Relaxed structures: C2/m As2Te3(201) on P-4m2 AlInAs2(100) [zincblende (110)]

3 cells of As2Te3(201) on 6 of AlInAs2(100), with [010] along [001]; the film is strained by −2.2% and −3.6% in the plane and +3.0% along its normal. The learned potential PET-MAD placed the film on the substrate, for up to three pairs of terminations. DFT then relaxed up to 6 Å on each side of the interface, with the rest of the substrate held and the rest of the film rigid, and the same atoms of each slab alone.

The interface (36 Al, 120 As, 36 In and 72 Te atoms), relaxed in r2SCAN+rVV10:
264
Lattice="0 11.7964 0 -12.4194 -5.8982 0 0 0 60.48" pbc="T T F"
As -10.351 -1.822 6.671
As -6.212 -1.822 6.671
As -10.351 4.077 6.671
As -6.212 4.077 6.671
As -2.072 4.077 6.671
As -2.072 9.975 6.671
In -8.281 -0.44 7.325
In -4.142 -0.44 7.325
In -8.281 5.458 7.325
In -4.142 5.458 7.325
In -0.002 5.458 7.325
In -0.002 11.357 7.325
Al -10.348 -2.951 8.852
As -8.278 1.599 8.917
As -4.139 1.599 8.917
As 0.001 1.599 8.917
Al -10.348 2.947 8.852
Al -6.208 2.947 8.852
Al -2.068 2.947 8.852
As -8.278 7.498 8.917
As -4.139 7.498 8.917
As 0.001 7.498 8.917
Al -6.208 8.846 8.852
Al -2.068 8.846 8.852
As -10.346 -1.631 10.974
As -6.206 -1.632 10.974
In -12.415 -0.014 11.013
In -8.275 -0.014 11.013
In -4.136 -0.014 11.013
As -10.346 4.267 10.974
As -6.206 4.267 10.974
As -2.066 4.267 10.974
In -12.415 5.884 11.013
In -8.275 5.884 11.013
In -4.136 5.884 11.013
As -2.066 10.165 10.974
Al -10.35 -2.949 13.058
Al -6.21 -2.949 13.058
As -8.28 1.601 13.058
As -4.14 1.601 13.058
As 0 1.601 13.058
Al -10.35 2.949 13.058
Al -6.21 2.949 13.058
Al -2.07 2.949 13.058
As -8.28 7.499 13.058
As -4.14 7.499 13.058
As 0 7.499 13.058
Al -2.07 8.847 13.058
As -10.35 -1.601 15.128
As -6.21 -1.601 15.128
In -8.28 0 15.128
In -4.14 0 15.128
In 0 0 15.128
As -10.35 4.297 15.128
As -6.21 4.297 15.128
As -2.07 4.297 15.128
In -8.28 5.898 15.128
In -4.14 5.898 15.128
In 0 5.898 15.128
As -2.07 10.195 15.128
Al -10.35 -2.949 17.198
Al -6.21 -2.949 17.198
As -8.28 1.601 17.198
As -4.14 1.601 17.198
As 0 1.601 17.198
Al -10.35 2.949 17.198
Al -6.21 2.949 17.198
Al -2.07 2.949 17.198
As -8.28 7.499 17.198
As -4.14 7.499 17.198
As 0 7.499 17.198
Al -2.07 8.847 17.198
As -10.35 -1.601 19.267
As -6.21 -1.601 19.267
In -8.28 0 19.267
In -4.14 0 19.267
In 0 0 19.267
As -10.35 4.297 19.267
As -6.21 4.297 19.267
As -2.07 4.297 19.267
In -8.28 5.898 19.267
In -4.14 5.898 19.267
In 0 5.898 19.267
As -2.07 10.195 19.267
Al -10.35 -2.949 21.337
Al -6.21 -2.949 21.337
As -8.28 1.601 21.337
As -4.14 1.601 21.337
As 0 1.601 21.337
Al -10.35 2.949 21.337
Al -6.21 2.949 21.337
Al -2.07 2.949 21.337
As -8.28 7.499 21.337
As -4.14 7.499 21.337
As 0 7.499 21.337
Al -2.07 8.847 21.337
As -10.35 -1.601 23.407
As -6.21 -1.601 23.407
In -8.28 0 23.407
In -4.14 0 23.407
In 0 0 23.407
As -10.35 4.297 23.407
As -6.21 4.297 23.407
As -2.07 4.297 23.407
In -8.28 5.898 23.407
In -4.14 5.898 23.407
In 0 5.898 23.407
As -2.07 10.195 23.407
Al -6.206 2.906 25.427
Al -2.085 2.93 25.438
Al -10.336 -2.95 25.472
Al -6.227 -2.92 25.465
As -4.133 1.543 25.525
As -12.417 1.587 25.509
As -8.276 1.551 25.527
As -0.005 1.593 25.477
Al -10.325 2.929 25.453
As -8.271 7.5 25.485
As -4.167 7.508 25.474
Al -2.092 8.83 25.49
As -6.206 4.344 27.411
As -10.329 4.369 27.44
As -6.252 -1.564 27.544
In -12.359 -0.092 27.549
As -2.112 4.364 27.457
In -0.077 11.739 27.526
As -10.275 -1.631 27.578
In -8.265 5.955 27.615
In -4.173 5.974 27.601
As -2.118 10.09 27.631
In -4.134 -0.016 27.686
In -8.294 0.11 27.762
Al -6.184 2.631 29.102
Al -2.15 2.573 29.076
Al -6.267 8.399 29.148
Al -10.367 -3.351 29.341
As -12.35 1.738 29.471
Al -10.184 3.047 29.482
Al -2.254 8.57 29.619
As -0.135 1.4 29.668
As -4.186 1.498 29.878
As -4.281 7.223 29.904
As -8.267 7.256 29.905
As -8.209 1.622 29.957
Te -10.854 4.856 31.498
Te -11.272 0.896 31.693
Te -10.913 -2.808 31.924
Te -2.147 9.072 32.304
Te -2.11 4.901 32.416
Te -2.066 0.995 32.61
As -8.726 4.839 33.069
Te -5.433 -0.998 33.187
Te -5.465 3.05 33.211
As -8.727 -2.871 33.31
Te -5.545 6.911 33.319
As -8.518 0.903 33.432
As -12.062 2.951 33.368
As -12.157 -0.901 33.748
As -12.12 -4.878 33.909
As -2.796 6.883 34.25
As -2.827 2.917 34.408
As -2.758 -0.76 34.641
As -6.321 1 34.695
Te -9.421 2.969 34.866
Te -9.251 6.77 34.875
Te -9.389 -0.986 35.115
As -5.899 8.921 35.107
As -5.934 4.959 35.156
Te -0.318 7.013 35.499
Te -0.288 3.001 35.63
Te -0.222 10.845 35.664
Te -3.619 1.057 36.346
Te -3.533 5.031 36.252
Te -3.575 8.85 36.337
Te -6.686 -0.938 37.714
Te -6.686 2.994 37.714
Te -6.686 6.927 37.714
Te -9.973 -2.878 38.368
Te -9.973 1.054 38.368
Te -9.973 4.986 38.368
As -4.358 -0.93 38.929
As -4.358 3.002 38.929
As -4.358 6.934 38.929
Te -0.985 1.093 39.146
Te -0.985 5.025 39.146
Te -0.985 8.957 39.146
As -7.557 -2.876 39.668
As -7.557 1.056 39.668
As -7.557 4.988 39.668
As -10.64 -4.861 40.255
As -10.64 -0.929 40.255
As -10.64 3.003 40.255
Te -4.789 1 40.758
Te -4.789 4.932 40.758
Te -4.789 8.864 40.758
As -1.431 3.029 40.963
As -1.431 6.961 40.963
As -1.431 10.893 40.963
Te -8.232 -0.932 41.558
Te -8.232 3 41.558
Te -8.232 6.932 41.558
Te -11.538 -2.881 42.21
Te -11.538 1.051 42.21
Te -11.538 4.983 42.21
Te -2.226 1.028 43.563
Te -2.226 4.96 43.563
Te -2.226 8.893 43.563
Te -5.513 -0.912 44.217
Te -5.513 3.02 44.217
Te -5.513 6.952 44.217
As -12.318 -4.862 44.778
As -12.318 -0.93 44.778
As -12.318 3.002 44.778
Te -8.945 -2.839 44.995
Te -8.945 1.093 44.995
Te -8.945 5.025 44.995
As -3.097 -0.91 45.518
As -3.097 3.022 45.518
As -3.097 6.954 45.518
As -6.18 -2.895 46.104
As -6.18 1.037 46.104
As -6.18 4.969 46.104
Te -0.329 2.966 46.607
Te -0.329 6.898 46.607
Te -0.329 10.83 46.607
As -9.39 -0.903 46.813
As -9.39 3.029 46.813
As -9.39 6.961 46.813
Te -3.772 1.034 47.407
Te -3.772 4.966 47.407
Te -3.772 8.898 47.407
Te -7.078 -0.915 48.059
Te -7.078 3.017 48.059
Te -7.078 6.949 48.059
Te -10.173 -2.876 49.457
Te -10.173 1.056 49.457
Te -10.173 4.988 49.457
Te -1.049 1.05 50.065
Te -1.049 4.982 50.065
Te -1.049 8.915 50.065
As -7.869 -2.881 50.718
Te -4.484 -0.917 50.706
As -7.869 1.052 50.718
Te -4.484 3.015 50.706
As -7.869 4.984 50.718
Te -4.484 6.947 50.706
As -11.106 -4.846 51.387
As -11.106 -0.913 51.387
As -11.106 3.019 51.387
As -1.772 3.016 51.983
As -1.772 6.948 51.983
As -1.772 10.88 51.983
Te -8.257 -0.915 52.536
As -4.978 1.048 52.462
Te -8.257 3.017 52.536
As -4.978 4.98 52.462
Te -8.257 6.949 52.536
As -4.978 8.912 52.462
Te -11.795 -2.878 53.293
Te -11.795 1.054 53.293
Te -11.795 4.987 53.293
Te -2.776 1.046 53.851
Te -2.776 4.978 53.851
Te -2.776 8.91 53.851

The strained slab of C2/m As2Te3(201) alone (48 As and 72 Te atoms), relaxed in r2SCAN+rVV10:
120
Lattice="0 11.7964 0 -12.4194 -5.8982 0 0 0 35.84" pbc="T T F"
Te -10.959 -2.917 6.876
Te -10.959 1.015 6.875
Te -10.959 4.947 6.876
Te -2.031 1.008 7.489
Te -2.031 4.94 7.489
Te -2.03 8.872 7.489
As -8.82 -2.916 8.324
As -8.82 1.016 8.324
As -8.82 4.949 8.324
Te -5.473 -0.958 8.354
Te -5.472 2.974 8.354
Te -5.472 6.906 8.354
As -12.009 -4.884 8.716
As -12.008 -0.952 8.716
As -12.007 2.98 8.716
As -2.679 -0.953 9.377
As -2.679 2.979 9.377
As -2.678 6.911 9.377
Te -9.409 -0.948 10.068
Te -9.409 2.984 10.069
Te -9.41 6.916 10.068
As -5.876 1.01 10.162
As -5.876 4.942 10.162
As -5.876 8.875 10.162
Te -0.243 2.982 10.642
Te -0.242 6.914 10.642
Te -0.243 10.846 10.642
Te -3.533 1.007 11.357
Te -3.533 4.938 11.357
Te -3.533 8.87 11.356
Te -6.706 -0.956 12.747
Te -6.706 2.976 12.747
Te -6.706 6.908 12.747
Te -9.992 -2.897 13.402
Te -9.992 1.035 13.402
Te -9.992 4.968 13.402
As -4.378 -0.949 13.963
As -4.378 2.983 13.963
As -4.378 6.916 13.963
Te -1.005 1.075 14.18
Te -1.005 5.007 14.18
Te -1.005 8.939 14.18
As -7.576 -2.894 14.702
As -7.576 1.038 14.702
As -7.576 4.97 14.702
As -10.659 -4.88 15.289
As -10.659 -0.948 15.289
As -10.659 2.985 15.289
Te -4.809 0.981 15.791
Te -4.809 4.913 15.791
Te -4.809 8.846 15.791
As -1.451 3.011 15.997
As -1.451 6.943 15.997
As -1.451 10.875 15.997
Te -8.252 -0.951 16.592
Te -8.252 2.981 16.592
Te -8.252 6.914 16.592
Te -11.557 -2.899 17.244
Te -11.557 1.033 17.244
Te -11.557 4.965 17.244
Te -2.246 1.01 18.597
Te -2.246 4.942 18.597
Te -2.246 8.874 18.597
Te -5.532 -0.931 19.251
Te -5.532 3.001 19.251
Te -5.532 6.934 19.251
As -12.337 -4.881 19.812
As -12.337 -0.949 19.812
As -12.337 2.984 19.812
Te -8.964 -2.857 20.029
Te -8.964 1.075 20.029
Te -8.964 5.007 20.029
As -3.116 -0.928 20.552
As -3.116 3.004 20.552
As -3.116 6.936 20.552
As -6.199 -2.914 21.138
As -6.199 1.018 21.138
As -6.199 4.951 21.138
Te -0.349 2.947 21.641
Te -0.349 6.88 21.641
Te -0.349 10.812 21.641
As -9.41 -0.921 21.847
As -9.41 3.011 21.847
As -9.41 6.943 21.847
Te -3.791 1.015 22.441
Te -3.791 4.947 22.441
Te -3.791 8.88 22.441
Te -7.097 -0.933 23.093
Te -7.097 2.999 23.093
Te -7.097 6.931 23.093
Te -10.193 -2.894 24.49
Te -10.193 1.038 24.49
Te -10.193 4.97 24.49
Te -1.069 1.032 25.099
Te -1.069 4.964 25.099
Te -1.069 8.896 25.099
Te -4.504 -0.935 25.739
Te -4.504 2.997 25.739
Te -4.504 6.929 25.739
As -7.889 -2.899 25.752
As -7.889 1.033 25.752
As -7.889 4.965 25.752
As -11.125 -4.864 26.421
As -11.125 -0.932 26.421
As -11.125 3 26.421
As -1.792 2.997 27.017
As -1.792 6.929 27.017
As -1.792 10.861 27.017
As -4.997 1.03 27.496
As -4.997 4.962 27.496
As -4.997 8.894 27.496
Te -8.276 -0.933 27.57
Te -8.276 2.999 27.57
Te -8.276 6.931 27.57
Te -11.815 -2.896 28.327
Te -11.815 1.036 28.327
Te -11.815 4.968 28.327
Te -2.796 1.027 28.885
Te -2.796 4.959 28.885
Te -2.796 8.891 28.885

The interface (36 Al, 120 As, 36 In and 72 Te atoms), relaxed in r2SCAN+rVV10:
264
Lattice="0 11.7964 0 -12.4194 -5.8982 0 0 0 60.48" pbc="T T F"
As -8.284 1.471 6.51
As -4.144 1.471 6.51
As -0.004 1.471 6.51
As -8.284 7.369 6.51
As -4.144 7.369 6.51
As -0.004 7.369 6.51
Al -10.353 -3.343 7.253
Al -10.353 2.555 7.253
Al -6.213 2.555 7.253
Al -2.074 2.555 7.253
Al -6.213 8.454 7.253
Al -2.074 8.454 7.253
In -12.418 -5.864 8.742
In -12.418 0.035 8.742
In -8.278 0.035 8.742
In -4.138 0.035 8.742
In -8.278 5.933 8.742
In -4.138 5.933 8.742
As -10.349 -1.577 8.92
As -6.209 -1.577 8.92
As -10.349 4.321 8.92
As -6.209 4.321 8.92
As -2.07 4.321 8.92
As -2.07 10.22 8.92
As -8.28 1.577 10.907
As -4.14 1.577 10.907
As 0 1.577 10.907
As -8.28 7.475 10.907
As -4.14 7.475 10.907
As 0 7.475 10.907
Al -10.35 -2.966 10.962
Al -10.35 2.933 10.962
Al -6.21 2.933 10.962
Al -2.07 2.933 10.962
Al -6.21 8.831 10.962
Al -2.07 8.831 10.962
As -10.35 -1.601 13.005
As -6.21 -1.601 13.005
In -8.28 0 13.005
In -4.14 0 13.005
In 0 0 13.005
As -10.35 4.297 13.005
As -6.21 4.297 13.005
As -2.07 4.297 13.005
In -8.28 5.898 13.005
In -4.14 5.898 13.005
In 0 5.898 13.005
As -2.07 10.195 13.005
Al -10.35 -2.949 15.075
Al -6.21 -2.949 15.075
As -8.28 1.601 15.075
As -4.14 1.601 15.075
As 0 1.601 15.075
Al -10.35 2.949 15.075
Al -6.21 2.949 15.075
Al -2.07 2.949 15.075
As -8.28 7.499 15.075
As -4.14 7.499 15.075
As 0 7.499 15.075
Al -2.07 8.847 15.075
As -10.35 -1.601 17.145
As -6.21 -1.601 17.145
In -8.28 0 17.145
In -4.14 0 17.145
In 0 0 17.145
As -10.35 4.297 17.145
As -6.21 4.297 17.145
As -2.07 4.297 17.145
In -8.28 5.898 17.145
In -4.14 5.898 17.145
In 0 5.898 17.145
As -2.07 10.195 17.145
Al -10.35 -2.949 19.215
Al -6.21 -2.949 19.215
As -8.28 1.601 19.215
As -4.14 1.601 19.215
As 0 1.601 19.215
Al -10.35 2.949 19.215
Al -6.21 2.949 19.215
Al -2.07 2.949 19.215
As -8.28 7.499 19.215
As -4.14 7.499 19.215
As 0 7.499 19.215
Al -2.07 8.847 19.215
As -10.35 -1.601 21.285
As -6.21 -1.601 21.285
In -8.28 0 21.285
In -4.14 0 21.285
In 0 0 21.285
As -10.35 4.297 21.285
As -6.21 4.297 21.285
As -2.07 4.297 21.285
In -8.28 5.898 21.285
In -4.14 5.898 21.285
In 0 5.898 21.285
As -2.07 10.195 21.285
Al -10.35 -2.949 23.355
Al -6.21 -2.949 23.355
As -8.28 1.601 23.355
As -4.14 1.601 23.355
As 0 1.601 23.355
Al -10.35 2.949 23.355
Al -6.21 2.949 23.355
Al -2.07 2.949 23.355
As -8.28 7.499 23.355
As -4.14 7.499 23.355
As 0 7.499 23.355
Al -2.07 8.847 23.355
In -12.416 -5.88 25.431
As -10.347 -1.626 25.441
As -6.206 -1.588 25.393
In -12.413 -0.018 25.402
In -8.291 0 25.424
In -4.12 0.009 25.428
As -10.358 4.286 25.431
As -6.204 4.294 25.405
As -2.063 4.272 25.44
In -8.29 5.886 25.414
In -4.123 5.887 25.419
As -2.057 10.19 25.426
Al -6.213 -2.948 27.449
As -12.416 -4.269 27.541
As -12.394 1.611 27.475
As -8.268 1.623 27.509
As -4.109 1.613 27.529
Al -10.338 2.977 27.544
Al -6.183 2.962 27.489
As -8.294 7.508 27.497
As -4.127 7.513 27.476
Al -2.051 8.854 27.521
Al -10.34 -2.909 27.579
Al -2.064 3.009 27.588
In -12.387 -0.372 29.121
In -0.002 11.382 29.127
In -4.091 -0.411 29.153
In -8.271 -0.324 29.218
In -8.326 5.536 29.174
In -4.099 5.712 29.357
As -6.222 -1.829 29.593
As -6.199 4.168 29.591
As -2.028 9.926 29.723
As -10.336 -1.777 29.782
As -10.363 4.074 29.756
As -2.039 4.164 29.765
Te -4.562 7.345 31.9
Te -4.496 3.305 32.098
Te -4.513 -0.489 32.181
Te -7.968 1.395 32.538
Te -8.009 -2.545 32.645
Te -8.027 5.384 32.609
As -2.373 7.292 33.323
Te -11.419 -4.494 33.361
Te -11.437 -0.529 33.385
Te -11.446 3.36 33.392
As -2.328 -0.493 33.579
As -2.321 3.322 33.592
As -5.571 5.339 33.805
As -5.569 1.462 33.912
As -5.656 -2.504 34.037
As -8.702 -0.543 34.444
As -8.698 3.393 34.523
As -8.695 7.323 34.496
As -11.893 -2.52 35.166
As -11.879 1.418 35.22
As -11.891 5.345 35.168
Te -2.946 5.402 35.166
Te -2.89 9.195 35.153
Te -3.002 1.419 35.354
Te -6.304 -0.572 35.833
Te -6.271 3.456 35.806
Te -6.271 7.294 35.813
Te -9.598 -2.511 36.441
Te -9.534 1.418 36.426
Te -9.581 5.313 36.427
Te -0.286 1.405 37.864
Te -0.286 5.337 37.864
Te -0.286 9.27 37.864
Te -3.572 -0.535 38.519
Te -3.572 3.397 38.519
Te -3.572 7.329 38.519
As -10.377 -4.485 39.08
As -10.377 -0.553 39.08
As -10.377 3.379 39.08
Te -7.004 -2.462 39.297
Te -7.004 1.47 39.297
Te -7.004 5.402 39.297
As -1.156 -0.533 39.819
As -1.156 3.399 39.819
As -1.156 7.331 39.819
As -4.239 1.414 40.406
As -4.239 5.346 40.406
As -4.239 9.278 40.406
Te -10.808 -2.555 40.908
Te -10.808 1.377 40.908
Te -10.808 5.309 40.908
As -7.45 -0.526 41.114
As -7.45 3.406 41.114
As -7.45 7.338 41.114
Te -1.831 1.411 41.709
Te -1.831 5.343 41.709
Te -1.831 9.275 41.709
Te -5.137 -0.538 42.361
Te -5.137 3.394 42.361
Te -5.137 7.327 42.361
Te -8.245 -2.527 43.714
Te -8.245 1.405 43.714
Te -8.245 5.337 43.714
Te -11.531 -4.467 44.368
Te -11.531 -0.535 44.368
Te -11.531 3.397 44.368
As -5.917 -2.519 44.929
As -5.917 1.413 44.929
As -5.917 5.345 44.929
Te -2.544 -0.496 45.146
Te -2.544 3.436 45.146
Te -2.544 7.368 45.146
As -9.116 -0.533 45.669
As -9.116 3.399 45.669
As -9.116 7.331 45.669
As -12.199 -2.518 46.255
As -12.199 1.414 46.255
As -12.199 5.346 46.255
Te -6.348 -0.589 46.758
Te -6.348 3.343 46.758
Te -6.348 7.275 46.758
As -2.99 1.44 46.964
As -2.99 5.372 46.964
As -2.99 9.304 46.964
Te -9.791 -2.521 47.558
Te -9.791 1.411 47.558
Te -9.791 5.343 47.558
Te -0.677 1.428 48.21
Te -0.677 5.36 48.21
Te -0.677 9.293 48.21
Te -3.772 -0.533 49.608
Te -3.772 3.399 49.608
Te -3.772 7.332 49.608
Te -7.068 -2.505 50.216
Te -7.068 1.427 50.216
Te -7.068 5.359 50.216
Te -10.503 -4.472 50.856
Te -10.503 -0.54 50.856
As -1.469 -0.537 50.869
Te -10.503 3.392 50.856
As -1.469 3.395 50.869
As -1.469 7.327 50.869
As -4.705 1.43 51.538
As -4.705 5.362 51.538
As -4.705 9.294 51.538
As -7.791 -0.54 52.134
As -7.791 3.393 52.134
As -7.791 7.325 52.134
As -10.996 -2.507 52.613
As -10.996 1.425 52.613
As -10.996 5.357 52.613
Te -1.856 1.428 52.687
Te -1.856 5.36 52.687
Te -1.856 9.293 52.687
Te -5.395 -0.534 53.444
Te -5.395 3.398 53.444
Te -5.395 7.33 53.444
Te -8.795 -2.51 54.002
Te -8.795 1.423 54.002
Te -8.795 5.355 54.002
